Relaxed point defects in CuYTe2 (C2/m)

Each is one defect in a periodic cell, named by the atoms that it adds and removes. Nearby atoms may have rearranged, and its site needn't be the most stable one. Unless it was free, the lattice is the bulk crystal's, which may come from another functional.

One Te vacancy (Cu12Te23Y12, charge +2), loosely relaxed in r2SCAN+rVV10:
47
Lattice="4.3272 -6.4492 6.5064 4.3272 6.4492 6.5064 -11.2496 -6.4492 6.561" pbc="T T T"
Cu -0.219 0 2.742
Y -6.541 -4.247 4.76
Te -4.293 -2.159 4.785
Y 1.047 -2.308 4.879
Y 1.047 2.299 4.873
Te -0.98 -4.4 5.194
Te -0.887 -0.006 5.219
Te -6.092 -4.383 7.838
Te 1.757 -2.133 7.835
Te 1.763 2.128 7.826
Te 1.791 -6.452 7.86
Y -8.29 -6.45 7.998
Te 5.176 0.001 8.24
Te -2.62 -6.452 8.314
Y -0.378 -4.342 8.282
Te -2.597 -2.193 8.258
Y -0.414 -0.003 8.276
Te 5.203 -4.298 8.37
Te 5.211 4.297 8.374
Cu -3.674 -0.002 9.075
Cu -3.789 -8.606 9.211
Cu -3.79 -4.299 9.21
Cu 4.017 -2.112 9.183
Cu 4.019 2.116 9.182
Cu -6.076 -9.348 10.197
Cu -6.072 -3.559 10.196
Cu 1.056 -2.13 10.341
Cu 1.058 2.124 10.329
Cu 1.135 -6.453 10.368
Y -2.155 -6.454 11.332
Te 0.03 -4.299 11.292
Y -2.213 -2.206 11.269
Te -0.053 0.001 11.295
Y 5.576 -0.002 11.289
Te -7.812 -10.718 11.387
Te -7.812 -2.193 11.39
Te -4.38 -0.004 11.586
Te 3.348 -2.052 11.701
Te -4.335 -8.528 11.785
Te -4.332 -4.379 11.785
Te -1.764 -2.065 14.348
Te -1.715 -6.449 14.42
Y -3.847 -8.612 14.832
Y -3.845 -4.291 14.831
Te 1.732 -4.262 14.761
Y 3.949 -2.115 14.787
Cu -2.452 -6.46 16.919

One Y vacancy (Cu12Te24Y11, charge -3), relaxed in r2SCAN+rVV10:
47
Lattice="4.3272 -6.4492 6.5064 4.3272 6.4492 6.5064 -11.2496 -6.4492 6.561" pbc="T T T"
Cu -0.279 -0.003 2.674
Y 1.298 -2.103 4.707
Y 1.297 2.097 4.711
Te -4.345 -2.146 4.772
Y -6.591 -4.331 4.878
Te -0.864 -4.293 5.18
Te -0.885 -0.002 5.203
Te 1.76 -6.45 7.841
Te -6.065 -4.344 7.87
Te 1.763 -2.158 7.862
Te 1.765 2.153 7.864
Te -2.579 -6.454 8.289
Y -0.378 -4.291 8.255
Te 5.264 -4.341 8.272
Te -2.553 -2.136 8.303
Y -0.354 -0.002 8.283
Te 5.231 -0.005 8.285
Te 5.263 4.338 8.266
Cu -3.8 -8.62 9.123
Cu -3.779 -4.28 9.117
Cu 4.119 -2.222 9.136
Cu 4.124 2.218 9.13
Cu -3.746 -0.001 9.237
Cu -6.772 -4.346 10.346
Cu -6.734 -8.558 10.361
Cu 1.142 -6.452 10.365
Cu 1.15 -2.156 10.383
Cu 1.147 2.152 10.384
Te -7.791 -10.75 11.291
Y -2.246 -6.449 11.309
Te -0.016 -4.307 11.276
Te -7.793 -2.154 11.298
Te 0.002 -0.002 11.304
Y 5.587 -0.001 11.267
Te -7.82 -6.452 11.383
Y -2.266 -2.125 11.381
Te -4.373 -8.598 11.678
Te -4.379 -4.307 11.669
Te 3.464 -2.165 11.691
Te -4.36 -0.002 11.737
Te -1.719 -6.448 14.361
Te -1.748 -2.1 14.373
Y -3.832 -8.662 14.762
Te 1.775 -4.313 14.815
Y -3.834 -4.24 14.755
Y 3.952 -2.163 14.764
Cu -2.303 -6.455 16.897

One Y vacancy (Cu12Te24Y11, charge -2, atomic moments summing to 0.7 μB), loosely relaxed in r2SCAN+rVV10:
47
Lattice="4.3272 -6.4492 6.5064 4.3272 6.4492 6.5064 -11.2496 -6.4492 6.561" pbc="T T T"
Cu -0.285 -0.004 2.676
Y 1.296 -2.103 4.721
Y 1.294 2.103 4.72
Te -4.34 -2.147 4.77
Y -6.581 -4.331 4.85
Te -0.863 -4.285 5.183
Te -0.883 0 5.204
Te 1.758 -6.448 7.847
Te -6.069 -4.374 7.876
Te 1.767 -2.159 7.868
Te 1.767 2.15 7.86
Te -2.581 -6.454 8.286
Y -0.375 -4.291 8.252
Te 5.269 -4.35 8.271
Te -2.576 -2.138 8.296
Y -0.354 -0.001 8.269
Te 5.208 -0.005 8.281
Te 5.268 4.342 8.275
Cu -3.794 -8.616 9.127
Cu -3.78 -4.286 9.121
Cu 4.117 -2.233 9.135
Cu 4.116 2.224 9.135
Cu -3.754 -0.001 9.248
Cu -6.763 -4.335 10.348
Cu -6.733 -8.573 10.358
Cu 1.149 -6.448 10.371
Cu 1.149 -2.157 10.385
Cu 1.152 2.153 10.381
Te -7.786 -10.754 11.296
Y -2.242 -6.451 11.305
Te -0.016 -4.3 11.286
Te -7.784 -2.145 11.298
Te 0.007 0.001 11.295
Y 5.582 -0.002 11.276
Te -7.797 -6.453 11.354
Y -2.258 -2.122 11.353
Te -4.366 -8.597 11.683
Te -4.372 -4.299 11.672
Te 3.463 -2.164 11.69
Te -4.347 0.002 11.757
Te -1.718 -6.448 14.364
Te -1.746 -2.086 14.383
Y -3.858 -8.661 14.761
Y -3.865 -4.253 14.76
Te 1.754 -4.314 14.808
Y 3.955 -2.166 14.757
Cu -2.286 -6.451 16.898

One Cu vacancy (Cu11Te24Y12, charge -1), loosely relaxed in r2SCAN+rVV10:
47
Lattice="4.3272 -6.4492 6.5064 4.3272 6.4492 6.5064 -11.2496 -6.4492 6.561" pbc="T T T"
Y -6.549 -4.295 4.798
Te -4.347 -2.144 4.771
Y 1.227 -2.139 4.773
Y 1.227 2.139 4.774
Te -0.911 -4.298 5.179
Te -0.878 -0.005 5.174
Te 1.817 -6.451 7.877
Te -6.026 -4.303 7.875
Te 1.762 -2.153 7.857
Te 1.763 2.153 7.855
Y -0.344 -4.341 8.24
Y -0.38 -0.001 8.213
Y -8.191 -6.449 8.287
Te -2.594 -6.449 8.286
Te 5.214 -4.316 8.299
Te -2.574 -2.161 8.284
Te 5.189 0.001 8.28
Te 5.211 4.32 8.292
Cu -3.722 -8.597 9.197
Cu -3.72 -4.298 9.196
Cu 4.071 -2.163 9.171
Cu -3.71 0.004 9.184
Cu 4.071 2.17 9.163
Cu -6.666 -8.6 10.399
Cu 1.166 -6.45 10.375
Cu -6.666 -4.297 10.398
Cu 1.114 -2.153 10.371
Cu 1.112 2.151 10.369
Te -7.795 -10.75 11.322
Te -7.792 -6.448 11.318
Y -2.229 -6.449 11.317
Te -0.02 -4.307 11.278
Te -7.796 -2.15 11.324
Y -2.221 -2.153 11.306
Te -0.024 -0.001 11.279
Y 5.558 -0.001 11.333
Te -4.358 -8.598 11.712
Te -4.358 -4.299 11.711
Te 3.418 -2.155 11.689
Te -4.349 0.001 11.708
Te -1.697 -6.451 14.383
Te -1.701 -2.147 14.382
Y 3.982 -2.109 14.746
Y -3.866 -8.613 14.798
Y -3.867 -4.287 14.797
Te 1.754 -4.284 14.789
Cu -2.341 -6.451 16.906

One interstitial Te atom (Cu12Te25Y12, charge -2), loosely relaxed in r2SCAN+rVV10:
49
Lattice="4.3272 -6.4492 6.5064 4.3272 6.4492 6.5064 -11.2496 -6.4492 6.561" pbc="T T T"
Cu -0.503 -0.333 2.783
Y 1.002 2.15 4.342
Y 1.311 -2.141 4.741
Te -4.318 -2.193 4.841
Y -6.636 -4.302 4.916
Te -0.779 -4.307 5.183
Te -0.893 -0.142 5.327
Te 1.741 -6.937 7.733
Te 1.75 -1.648 7.734
Te 1.779 2.147 7.832
Te -5.789 -4.301 7.895
Y -7.933 -6.502 8.24
Te 5.323 -0.025 8.219
Te 5.315 4.315 8.225
Te -2.347 -6.32 8.268
Y 0.161 -4.295 8.259
Te -2.356 -2.277 8.275
Y -0.448 0.126 8.333
Te 3.149 -4.299 8.908
Cu -3.548 -8.434 9.124
Cu -3.556 -0.155 9.123
Cu 4.125 2.143 9.12
Cu -3.588 -4.3 9.273
Cu 3.835 -1.814 9.297
Cu 1.25 -6.559 10.347
Cu -6.567 -4.306 10.336
Cu -6.64 -8.557 10.407
Cu 1.255 -2.05 10.35
Cu 1.204 2.14 10.381
Y 5.642 -0.015 11.246
Te -7.737 -10.75 11.307
Te -7.817 -6.367 11.262
Y -2.073 -6.393 11.273
Te 0.152 -4.304 11.313
Te -7.81 -2.236 11.265
Y -2.074 -2.211 11.277
Te 0.001 0.032 11.345
Te -4.259 -8.436 11.597
Te -4.261 -0.174 11.596
Te -4.268 -4.301 11.75
Te 3.442 -2.011 11.835
Te -5.297 -10.742 14.144
Te -1.551 -6.372 14.38
Te -1.547 -2.211 14.382
Y -3.585 -8.544 14.751
Y -3.732 -4.298 14.792
Y 3.887 -2.286 14.844
Te 1.689 -4.298 14.864
Cu -2.309 -6.496 16.914

One interstitial Te atom (Cu12Te25Y12, charge -1, atomic moments summing to 0.7 μB), loosely relaxed in r2SCAN+rVV10:
49
Lattice="4.3272 -6.4492 6.5064 4.3272 6.4492 6.5064 -11.2496 -6.4492 6.561" pbc="T T T"
Cu -0.517 -0.368 2.759
Y 1.034 2.148 4.375
Y 1.347 -2.165 4.705
Te -4.279 -2.182 4.827
Y -6.56 -4.298 4.87
Te -0.771 -4.3 5.178
Te -0.855 -0.156 5.301
Te 1.759 -6.935 7.713
Te 1.789 -1.682 7.716
Te 1.776 2.141 7.795
Te -5.794 -4.299 7.869
Y -7.923 -6.482 8.228
Te 5.321 0.004 8.2
Te 5.32 4.302 8.202
Te -2.378 -6.35 8.266
Y 0.057 -4.303 8.27
Te -2.375 -2.254 8.277
Y -0.43 0.112 8.337
Te 2.951 -4.318 9.002
Cu 4.107 2.151 9.115
Cu -3.562 -8.471 9.152
Cu -3.562 -0.132 9.152
Cu -3.591 -4.303 9.257
Cu 3.842 -1.804 9.265
Cu 1.242 -6.522 10.348
Cu -6.531 -4.3 10.338
Cu -6.627 -8.554 10.412
Cu 1.247 -2.076 10.358
Cu 1.228 2.145 10.351
Te -7.802 -6.362 11.247
Y 5.673 0.013 11.213
Te -7.709 -10.753 11.317
Y -2.09 -6.408 11.286
Te -7.797 -2.235 11.251
Y -2.088 -2.194 11.291
Te 0.041 0.029 11.331
Te 0.095 -4.301 11.357
Te -4.26 -8.486 11.631
Te -4.259 -0.113 11.632
Te -4.266 -4.3 11.742
Te 3.481 -1.991 11.802
Te -5.408 -10.727 14.318
Te -1.543 -6.38 14.386
Te -1.55 -2.201 14.393
Y -3.58 -8.55 14.741
Y -3.711 -4.297 14.786
Te 1.704 -4.305 14.837
Y 3.888 -2.279 14.843
Cu -2.293 -6.498 16.912

One interstitial Y atom (Cu12Te24Y13, charge +3), loosely relaxed in r2SCAN+rVV10:
49
Lattice="4.3272 -6.4492 6.5064 4.3272 6.4492 6.5064 -11.2496 -6.4492 6.561" pbc="T T T"
Cu -0.344 0.009 2.878
Y -6.475 -4.255 4.801
Te -4.32 -2.129 4.773
Y 1.221 -2.099 4.92
Y 1.221 2.101 4.922
Te -0.921 -4.242 5.183
Te -0.938 0.002 5.314
Y -11.243 -6.446 6.561
Te 1.686 -6.442 7.875
Te -5.988 -4.237 7.882
Te 1.779 -2.174 7.891
Te 1.778 2.182 7.891
Te -2.586 -6.444 8.23
Te 5.186 0.005 8.205
Y -0.434 -4.254 8.263
Te -2.588 -2.129 8.29
Y -0.352 0.002 8.343
Y -7.949 -6.447 8.369
Te 5.255 -4.312 8.392
Te 5.25 4.317 8.391
Cu -3.73 0.001 9.13
Cu -3.68 -8.589 9.171
Cu -3.681 -4.297 9.172
Cu 4.038 -2.103 9.179
Cu 4.038 2.116 9.179
Cu -6.62 -8.559 10.39
Cu 1.151 -6.443 10.445
Cu -6.622 -4.337 10.394
Cu 1.102 -2.147 10.4
Cu 1.098 2.148 10.4
Te -7.831 -10.758 11.182
Y -2.23 -6.445 11.23
Te -7.837 -2.131 11.181
Y 5.368 0.003 11.203
Te 0.003 -4.313 11.28
Y -2.148 -2.188 11.308
Te 0.007 0.001 11.342
Te -7.769 -6.449 11.365
Te -4.36 -8.623 11.679
Te -4.361 -4.268 11.68
Te 3.408 -2.206 11.692
Te -4.27 0 11.699
Te -1.643 -6.446 14.26
Te -1.66 -2.201 14.385
Y -3.803 -8.544 14.65
Y -3.802 -4.344 14.651
Te 1.736 -4.313 14.799
Y 3.893 -2.188 14.772
Cu -2.249 -6.447 16.693

One interstitial Y atom (Cu12Te24Y13, charge +2, atomic moments summing to 0.6 μB), relaxed in r2SCAN+rVV10:
49
Lattice="4.3272 -6.4492 6.5064 4.3272 6.4492 6.5064 -11.2496 -6.4492 6.561" pbc="T T T"
Cu -0.34 0.008 2.888
Y -6.485 -4.258 4.8
Te -4.324 -2.136 4.779
Y 1.24 -2.114 4.907
Y 1.239 2.12 4.907
Te -0.907 -4.256 5.2
Te -0.92 0.003 5.323
Y -11.242 -6.446 6.56
Te 1.685 -6.443 7.92
Te -6 -4.254 7.865
Te 1.788 -2.169 7.895
Te 1.787 2.177 7.893
Te -2.591 -6.444 8.233
Te 5.193 0.004 8.234
Y -8.046 -6.445 8.317
Y -0.424 -4.258 8.264
Te -2.58 -2.133 8.284
Y -0.346 0.003 8.341
Te 5.234 -4.298 8.394
Te 5.228 4.303 8.395
Cu -3.743 0.005 9.106
Cu -3.698 -8.59 9.167
Cu -3.697 -4.295 9.165
Cu 4.053 -2.098 9.201
Cu 4.051 2.109 9.199
Cu -6.635 -8.553 10.372
Cu -6.639 -4.345 10.372
Cu 1.113 -2.148 10.407
Cu 1.114 2.147 10.406
Cu 1.166 -6.447 10.465
Te -7.812 -10.746 11.177
Y -2.234 -6.445 11.232
Te -7.817 -2.145 11.178
Te -7.775 -6.448 11.339
Te -0.001 -4.31 11.285
Y -2.158 -2.184 11.307
Te 0.008 0.002 11.34
Y 5.463 0.002 11.255
Te -4.368 -8.617 11.68
Te -4.371 -4.275 11.677
Te 3.418 -2.188 11.708
Te -4.267 0.001 11.651
Te -1.658 -6.444 14.25
Te -1.675 -2.186 14.372
Y -3.82 -8.561 14.665
Y -3.822 -4.328 14.665
Te 1.745 -4.306 14.794
Y 3.903 -2.183 14.773
Cu -2.249 -6.448 16.683

Te in place of one Y atom (Cu12Te25Y11, charge +1), relaxed in r2SCAN+rVV10:
48
Lattice="4.3272 -6.4492 6.5064 4.3272 6.4492 6.5064 -11.2496 -6.4492 6.561" pbc="T T T"
Cu -0.38 -0.008 2.705
Y -6.538 -4.298 4.73
Y 1.233 -2.156 4.793
Te -4.336 -2.15 4.763
Y 1.236 2.138 4.791
Te -0.917 -4.293 5.164
Te -0.902 -0.009 5.222
Te 1.744 -6.455 7.825
Te -6.05 -4.283 7.878
Te 1.782 -2.176 7.86
Te 1.785 2.156 7.86
Te -8.03 -6.457 8.162
Y -0.378 -4.325 8.238
Te -2.602 -2.2 8.221
Y -0.359 -0.008 8.245
Te 5.13 -0.007 8.195
Te -2.608 -6.46 8.292
Te 5.249 -4.366 8.281
Te 5.245 4.351 8.279
Cu -3.633 -0.006 9.072
Cu -3.781 -8.592 9.21
Cu -3.768 -4.321 9.207
Cu 4.078 -2.158 9.163
Cu 4.073 2.149 9.165
Cu 1.156 -6.454 10.357
Cu 1.099 -2.152 10.373
Cu 1.102 2.138 10.371
Cu -6.546 -8.752 10.456
Cu -6.56 -4.174 10.467
Te -7.733 -6.462 11.1
Y -2.215 -2.166 11.234
Y -2.22 -6.461 11.323
Te -0.016 -4.314 11.269
Te -0.026 -0.007 11.29
Y 5.528 -0.007 11.273
Te -7.829 -10.77 11.361
Te -7.829 -2.144 11.364
Te -4.347 -0.009 11.605
Te 3.411 -2.177 11.668
Te -4.322 -8.624 11.758
Te -4.324 -4.299 11.752
Te -1.685 -6.455 14.426
Te -1.728 -2.179 14.377
Te 1.725 -4.262 14.731
Y 3.952 -2.142 14.746
Y -3.889 -8.567 14.833
Y -3.894 -4.348 14.831
Cu -2.413 -6.461 16.916

Te in place of one Y atom (Cu12Te25Y11, charge -1), loosely relaxed in r2SCAN+rVV10:
48
Lattice="4.3272 -6.4492 6.5064 4.3272 6.4492 6.5064 -11.2496 -6.4492 6.561" pbc="T T T"
Cu -0.27 -0.01 2.663
Y -6.629 -4.354 4.743
Te -4.442 -2.148 4.787
Y 1.26 -2.09 4.761
Y 1.18 2.197 4.756
Te -0.903 -4.258 5.142
Te -0.936 0.012 5.168
Te 3.264 0.188 5.337
Te 1.772 -6.45 7.853
Te 1.777 -2.193 7.876
Te -6.046 -4.362 7.96
Te 1.778 2.25 7.953
Te -2.573 -2.142 8.121
Te -2.595 -6.453 8.206
Y -0.379 -4.307 8.208
Y -0.302 0.004 8.221
Te 5.333 4.36 8.249
Te 5.296 -4.362 8.273
Te 5.209 0.002 8.31
Te -7.357 -6.967 8.676
Cu -3.69 -8.643 9.095
Cu -3.702 -4.28 9.098
Cu 4.138 -2.242 9.116
Cu -3.74 -0.01 9.109
Cu 4.168 2.225 9.137
Cu 1.083 -6.48 10.359
Cu 1.069 -2.159 10.372
Cu 1.032 2.173 10.42
Cu -6.881 -4.36 10.51
Cu -6.854 -8.34 10.836
Y -2.326 -2.137 11.113
Y -2.289 -6.443 11.237
Te -0.058 -4.325 11.226
Te -7.789 -10.701 11.255
Te -7.828 -2.086 11.303
Te -0.066 -0.003 11.264
Y 5.569 0.043 11.313
Te -4.406 -8.598 11.61
Te -4.418 -4.313 11.629
Te -4.377 -0.009 11.611
Te 3.402 -2.08 11.661
Te -1.464 -2.501 14.01
Te -1.73 -6.523 14.299
Y -3.861 -4.347 14.73
Te 1.806 -4.333 14.71
Y 3.94 -2.137 14.745
Y -3.914 -8.623 14.777
Cu -2.332 -6.42 16.833

Te in place of one Y atom (Cu12Te25Y11, charge -3), loosely relaxed in r2SCAN+rVV10:
48
Lattice="4.3272 -6.4492 6.5064 4.3272 6.4492 6.5064 -11.2496 -6.4492 6.561" pbc="T T T"
Cu -0.444 0.059 2.746
Y 1.209 -2.072 4.718
Y 1.234 2.163 4.736
Te -4.34 -2.101 4.776
Y -6.586 -4.292 4.875
Te 3.344 0.118 5.08
Te -0.919 -4.279 5.238
Te -0.915 0.044 5.276
Te 1.734 -6.397 7.766
Te -6.061 -4.241 7.88
Te 1.797 -2.155 7.878
Te 1.701 2.163 7.881
Te -7.574 -7.686 8.141
Te -2.561 -6.383 8.262
Te 5.25 -4.355 8.285
Y -0.371 -4.25 8.262
Te -2.557 -2.125 8.326
Y -0.322 -0.045 8.321
Te 5.245 0.062 8.276
Te 4.894 4.298 8.334
Cu 4.152 -2.188 9.126
Cu -3.738 0.061 9.076
Cu -3.425 -8.58 9.25
Cu -3.775 -4.254 9.154
Cu 3.954 2.113 9.235
Cu 1.245 -6.481 10.293
Cu -6.914 -4.348 10.328
Cu 1.108 -2.153 10.389
Cu 1.1 2.172 10.407
Cu -6.973 -8.45 10.556
Te 0.016 -4.368 11.208
Y 5.549 0.038 11.241
Te -7.852 -10.719 11.313
Y -2.27 -6.415 11.291
Te -7.832 -2.111 11.26
Te -0.031 0.014 11.329
Y -2.358 -2.069 11.438
Te -4.428 0.134 11.53
Te -4.458 -8.561 11.59
Te -4.423 -4.289 11.683
Te 3.423 -2.106 11.678
Te -0.974 -2.643 14.048
Te -1.757 -6.471 14.311
Y -3.896 -8.632 14.728
Y -3.756 -4.12 14.739
Te 1.927 -4.319 14.802
Y 3.986 -2.111 14.765
Cu -2.434 -6.404 16.817

Te in place of one Y atom (Cu12Te25Y11, charge -2, atomic moments summing to 0.7 μB), loosely relaxed in r2SCAN+rVV10:
48
Lattice="4.3272 -6.4492 6.5064 4.3272 6.4492 6.5064 -11.2496 -6.4492 6.561" pbc="T T T"
Cu -0.312 0.013 2.657
Y 1.242 -2.084 4.725
Y 1.199 2.182 4.711
Te -4.406 -2.12 4.754
Y -6.598 -4.335 4.856
Te -0.913 -4.263 5.194
Te -0.924 0.025 5.18
Te 3.327 0.164 5.167
Te 1.736 -6.428 7.816
Te -6.06 -4.242 7.878
Te 1.788 -2.158 7.858
Te 1.712 2.21 7.861
Te -2.594 -6.394 8.249
Y -0.369 -4.271 8.226
Te -2.569 -2.119 8.167
Y -0.324 -0.013 8.241
Te 5.268 -4.343 8.263
Te 5.262 0.059 8.289
Te 4.998 4.256 8.25
Te -7.494 -7.502 8.645
Cu -3.773 -4.227 9.123
Cu 4.145 -2.191 9.108
Cu -3.772 0 9.136
Cu -3.553 -8.608 9.158
Cu 3.974 2.12 9.194
Cu 1.129 -6.481 10.321
Cu -6.84 -4.33 10.379
Cu 1.085 -2.14 10.353
Cu 1.102 2.193 10.377
Cu -6.884 -8.498 10.901
Te -0.009 -4.331 11.212
Y -2.293 -2.105 11.16
Y -2.283 -6.4 11.278
Te -7.831 -2.109 11.271
Te -0.022 0.029 11.262
Y 5.541 0.014 11.265
Te -7.853 -10.787 11.364
Te -4.412 -8.58 11.594
Te -4.365 0.004 11.648
Te -4.396 -4.247 11.675
Te 3.393 -2.114 11.661
Te -1.198 -2.534 13.954
Te -1.754 -6.437 14.326
Y -3.87 -8.624 14.746
Y 3.933 -2.115 14.741
Te 1.848 -4.343 14.786
Y -3.754 -4.1 14.801
Cu -2.335 -6.429 16.857

Te in place of one Cu atom (Cu11Te25Y12, charge +3), loosely relaxed in r2SCAN+rVV10:
48
Lattice="4.3272 -6.4492 6.5064 4.3272 6.4492 6.5064 -11.2496 -6.4492 6.561" pbc="T T T"
Te -0.191 0.023 2.937
Y -6.569 -4.322 4.835
Te -4.367 -2.175 4.774
Y 1.3 -2.222 4.769
Y 1.302 2.224 4.77
Te -0.9 -4.294 5.126
Te -1.222 -0.013 5.465
Te 1.527 -6.461 7.73
Te 1.738 -2.152 7.833
Te 1.731 2.151 7.832
Te -5.983 -4.288 7.878
Te 5.311 -4.088 8.056
Te 5.308 4.103 8.064
Y -0.465 -4.251 8.245
Te 5.229 0.002 8.184
Y -8.1 -6.448 8.271
Te -2.627 -6.448 8.281
Te -2.617 -2.134 8.295
Y -0.352 -0.003 8.405
Cu 4.062 -2.123 9.125
Cu 4.064 2.13 9.12
Cu -3.729 -8.593 9.23
Cu -3.731 -4.305 9.229
Cu -3.662 -0.003 9.285
Cu 0.959 -6.452 10.335
Cu -6.638 -8.588 10.406
Cu -6.644 -4.309 10.402
Cu 1.135 -2.132 10.377
Cu 1.125 2.133 10.373
Y 5.562 0.005 11.172
Te -7.767 -10.758 11.301
Te -7.793 -6.45 11.285
Y -2.218 -6.449 11.312
Te -0.028 -4.276 11.281
Te -7.769 -2.139 11.302
Y -2.235 -2.13 11.341
Te 0.026 -0.002 11.367
Te 3.43 -2.154 11.642
Te -4.365 -8.593 11.75
Te -4.369 -4.305 11.747
Te -4.374 -0.009 11.759
Te -1.572 -6.447 14.38
Te -1.654 -2.156 14.388
Y -3.685 -8.519 14.774
Y -3.689 -4.376 14.771
Te 1.705 -4.32 14.806
Y 3.852 -2.211 14.757
Cu -2.285 -6.449 16.895

Te in place of one Cu atom (Cu11Te25Y12, charge +1), loosely relaxed in r2SCAN+rVV10:
48
Lattice="4.3272 -6.4492 6.5064 4.3272 6.4492 6.5064 -11.2496 -6.4492 6.561" pbc="T T T"
Te 0.066 0.016 2.863
Y -6.547 -4.314 4.833
Te -4.386 -2.16 4.751
Y 1.305 -2.129 4.77
Y 1.311 2.127 4.769
Te -0.92 -4.212 5.112
Te -1.152 -0.002 5.401
Te 1.496 -6.452 7.73
Te 1.73 -2.179 7.831
Te 1.726 2.178 7.827
Te -5.996 -4.297 7.898
Te 5.308 -4.055 7.981
Te 5.299 4.07 7.994
Y -0.473 -4.287 8.212
Te 5.239 0.004 8.218
Te -2.666 -6.448 8.317
Te -2.606 -2.121 8.301
Y -8.096 -6.448 8.351
Y -0.346 -0.002 8.369
Cu 4.063 -2.122 9.126
Cu 4.058 2.132 9.121
Cu -3.729 -8.626 9.235
Cu -3.729 -4.273 9.237
Cu -3.667 0.001 9.302
Cu 0.978 -6.453 10.297
Cu -6.671 -8.61 10.42
Cu -6.669 -4.298 10.418
Cu 1.107 -2.154 10.359
Cu 1.104 2.153 10.356
Y 5.463 0 11.238
Te -7.828 -10.769 11.299
Y -2.23 -6.451 11.313
Te -0.057 -4.291 11.259
Te -7.821 -2.134 11.305
Y -2.218 -2.138 11.341
Te 0.03 0 11.338
Te -7.711 -6.453 11.408
Te 3.412 -2.242 11.618
Te -4.352 -8.609 11.749
Te -4.352 -4.289 11.75
Te -4.356 -0.004 11.789
Te -1.574 -6.445 14.4
Te -1.671 -2.148 14.409
Y 3.849 -2.166 14.716
Y -3.69 -8.519 14.801
Y -3.695 -4.377 14.796
Te 1.719 -4.331 14.803
Cu -2.282 -6.451 16.928

Te in place of one Cu atom (Cu11Te25Y12, charge +2, atomic moments summing to 0.7 μB), loosely relaxed in r2SCAN+rVV10:
48
Lattice="4.3272 -6.4492 6.5064 4.3272 6.4492 6.5064 -11.2496 -6.4492 6.561" pbc="T T T"
Te -0.046 0.021 2.948
Y -6.56 -4.319 4.829
Te -4.378 -2.171 4.761
Y 1.302 -2.17 4.77
Y 1.306 2.174 4.771
Te -0.906 -4.249 5.122
Te -1.217 -0.008 5.448
Te 1.523 -6.457 7.734
Te 1.74 -2.167 7.831
Te 1.735 2.166 7.829
Te -5.992 -4.296 7.883
Te 5.317 -4.081 8.018
Te 5.31 4.096 8.027
Y -0.466 -4.271 8.228
Te 5.231 0.002 8.207
Y -8.103 -6.449 8.307
Te -2.646 -6.448 8.297
Te -2.615 -2.129 8.297
Y -0.347 -0.002 8.387
Cu 4.072 -2.133 9.13
Cu 4.072 2.142 9.125
Cu -3.736 -8.606 9.228
Cu -3.736 -4.293 9.229
Cu -3.667 -0.001 9.289
Cu 0.955 -6.455 10.307
Cu -6.649 -8.598 10.408
Cu -6.651 -4.301 10.407
Cu 1.125 -2.145 10.366
Cu 1.122 2.142 10.362
Y 5.513 0.003 11.212
Te -7.8 -10.76 11.3
Te -7.746 -6.45 11.337
Y -2.22 -6.451 11.309
Te -0.046 -4.283 11.266
Te -7.797 -2.137 11.304
Y -2.229 -2.133 11.336
Te 0.031 -0.002 11.351
Te 3.421 -2.203 11.633
Te -4.359 -8.596 11.747
Te -4.36 -4.301 11.745
Te -4.37 -0.006 11.77
Te -1.579 -6.445 14.39
Te -1.665 -2.152 14.391
Y 3.853 -2.188 14.737
Y -3.693 -8.52 14.788
Y -3.699 -4.375 14.783
Te 1.709 -4.323 14.803
Cu -2.294 -6.448 16.909

Y in place of one Te atom (Cu12Te23Y13, charge +1), relaxed in r2SCAN+rVV10:
48
Lattice="4.3272 -6.4492 6.5064 4.3272 6.4492 6.5064 -11.2496 -6.4492 6.561" pbc="T T T"
Cu -0.138 0.004 2.655
Y 1.251 -2.236 4.726
Y 1.252 2.231 4.722
Te -4.329 -2.169 4.781
Y -6.546 -4.317 4.852
Te -0.914 -4.311 5.218
Te -0.805 -0.002 5.155
Te 1.786 -2.106 7.783
Te 1.788 2.105 7.775
Te 1.783 -6.449 7.939
Te -6.031 -4.277 7.912
Te 5.208 -4.274 8.206
Y -0.398 0 8.24
Te 5.206 4.276 8.212
Te -2.568 -6.452 8.265
Y -0.371 -4.289 8.275
Te -2.587 -2.132 8.324
Te 5.183 -0.002 8.448
Y -8.117 -6.446 8.543
Cu -3.709 -8.601 9.146
Cu -3.709 -4.302 9.143
Cu 3.981 -2.236 9.207
Cu 3.977 2.235 9.205
Cu -3.758 0.003 9.281
Cu -7.206 -8.506 10.337
Cu -7.197 -4.397 10.34
Cu 1.171 -2.138 10.335
Cu 1.174 2.145 10.326
Cu 1.117 -6.445 10.447
Te -7.791 -10.839 11.285
Y -2.22 -6.447 11.294
Te -0.004 -4.274 11.292
Te -7.787 -2.063 11.29
Te 0.002 0.004 11.269
Y -2.22 -2.129 11.363
Y 5.576 -0.003 11.454
Te -4.464 -8.575 11.662
Te -4.471 -4.327 11.655
Te 3.416 -2.146 11.724
Te -4.335 0.001 11.827
Y -6.722 -6.455 12.083
Te -1.674 -6.446 14.331
Te -1.706 -2.17 14.425
Y -3.81 -8.581 14.773
Y -3.816 -4.317 14.767
Te 1.742 -4.316 14.824
Y 3.959 -2.162 14.78
Cu -2.198 -6.451 16.856
